Relaxed crystal structures

Zn5TeSe4 (I-4), relaxed in r2SCAN+rVV10:
{"group": "I-4", "cell": {"a": 9.054, "c": 5.729}, "sites": [["Te", "2a", 0, 0, 0], ["Se", "8g", 0.1962, 0.4007, 1.0007], ["Zn", "8g", 0.1053, 0.2083, 0.2657], ["Zn", "2d", 0, 0.5, 0.75]]}

MgSe (Fm-3m), no spin, relaxed in r2SCAN+rVV10:
{"group": "Fm-3m", "cell": {"a": 5.455}, "sites": [["Mg", "4a", 0, 0, 0], ["Se", "4b", 0.5, 0.5, 0.5]]}
